Relaxed surfaces of Te2PtNi (R3m)

Miller indices refer to the conventional cell with roughly a = 3.9 Å, c = 19.7 Å. A slab's termination, or an adsorbate's site, needn't be the most stable one. Unless it was free, the lattice is the bulk crystal's, which may come from another functional.

A (0001) slab with O added as an adsorbate (6 Ni, 1 O, 6 Pt and 12 Te atoms), relaxed in r2SCAN+rVV10 with the first 15 atoms held:
25
Lattice="0 6.718 0 -5.8179 3.359 0 0 0 24.5262" pbc="T T F"
Te 0 0 5.884
Te -1.939 3.359 5.884
Te -3.879 6.718 5.884
Pt -3.879 2.239 7.243
Pt 0 2.239 7.243
Pt -1.939 5.598 7.243
Ni -1.939 1.12 8.518
Ni -3.879 4.479 8.518
Ni 0 4.479 8.518
Te 0 0 9.59
Te -1.939 3.359 9.59
Te -3.879 6.718 9.59
Te -3.879 2.239 12.436
Te 0 2.239 12.436
Te -1.939 5.598 12.436
Pt 0 4.546 13.738
Pt -3.857 4.448 13.806
Pt -1.961 7.807 13.806
Ni -1.862 3.389 15.009
Ni -3.956 6.748 15.009
Ni 0 6.621 15.179
Te -3.727 2.254 16.092
Te -2.091 5.613 16.092
Te 0 2.867 16.516
O 0 0.979 16.728

A (0001) slab (6 Ni, 6 Pt and 12 Te atoms), relaxed in r2SCAN+rVV10 with the first 15 atoms held:
24
Lattice="0 6.718 0 -5.8179 3.359 0 0 0 24.5262" pbc="T T F"
Te 0 0 5.884
Te -1.939 3.359 5.884
Te -3.879 6.718 5.884
Pt -3.879 2.239 7.243
Pt 0 2.239 7.243
Pt -1.939 5.598 7.243
Ni -1.939 1.12 8.518
Ni -3.879 4.479 8.518
Ni 0 4.479 8.518
Te 0 0 9.59
Te -1.939 3.359 9.59
Te -3.879 6.718 9.59
Te -3.879 2.239 12.436
Te 0 2.239 12.436
Te -1.939 5.598 12.436
Pt -3.871 4.473 13.789
Pt 0 4.489 13.794
Pt -1.947 7.831 13.789
Ni 0 0.011 15.096
Ni -1.934 3.352 15.089
Ni -3.884 6.711 15.089
Te -1.937 5.597 16.15
Te -3.881 8.956 16.15
Te 0 2.246 16.185

A (0001) slab with OH added as an adsorbate (1 H, 6 Ni, 1 O, 6 Pt and 12 Te atoms), relaxed in r2SCAN+rVV10 with the first 15 atoms held:
26
Lattice="0 6.718 0 -5.8179 3.359 0 0 0 24.5262" pbc="T T F"
Te 0 0 5.884
Te -1.939 3.359 5.884
Te -3.879 6.718 5.884
Pt -3.879 2.239 7.243
Pt 0 2.239 7.243
Pt -1.939 5.598 7.243
Ni -1.939 1.12 8.518
Ni -3.879 4.479 8.518
Ni 0 4.479 8.518
Te 0 0 9.59
Te -1.939 3.359 9.59
Te -3.879 6.718 9.59
Te -3.879 2.239 12.436
Te 0 2.239 12.436
Te -1.939 5.598 12.436
Pt -1.938 1.138 13.779
Pt -3.893 4.468 13.778
Pt -5.805 7.83 13.779
Ni -1.94 3.327 15.119
Ni -5.789 3.375 15.119
Ni -3.914 6.739 15.111
Te -1.955 5.609 15.998
Te -3.881 2.241 16.211
Te -0.002 2.241 16.21
O -2.106 5.698 17.995
H -1.318 5.298 18.389

A (0001) slab with OH added as an adsorbate (1 H, 6 Ni, 1 O, 6 Pt and 12 Te atoms), relaxed in r2SCAN+rVV10 with the first 15 atoms held:
26
Lattice="0 6.718 0 -5.8179 3.359 0 0 0 24.5262" pbc="T T F"
Te -3.879 2.239 5.878
Te 0 2.239 5.878
Te -1.939 5.598 5.878
Ni 0 0 6.952
Ni -1.939 3.359 6.952
Ni -3.879 6.718 6.952
Pt -1.939 1.12 8.251
Pt -3.879 4.479 8.251
Pt 0 4.479 8.251
Te -3.879 2.239 9.59
Te 0 2.239 9.59
Te -1.939 5.598 9.59
Te 0 0 12.436
Te -1.939 3.359 12.436
Te -3.879 6.718 12.436
Ni -3.896 4.465 13.521
Ni 0 4.503 13.524
Ni -1.923 7.825 13.522
Pt -2.046 5.538 14.865
Pt -5.817 5.716 14.851
Pt -3.776 8.897 14.868
Te -0.005 0.013 15.832
Te -1.933 3.356 16.275
Te -3.886 6.716 16.283
O -0.025 0.231 17.823
H -0.053 6.077 18.242
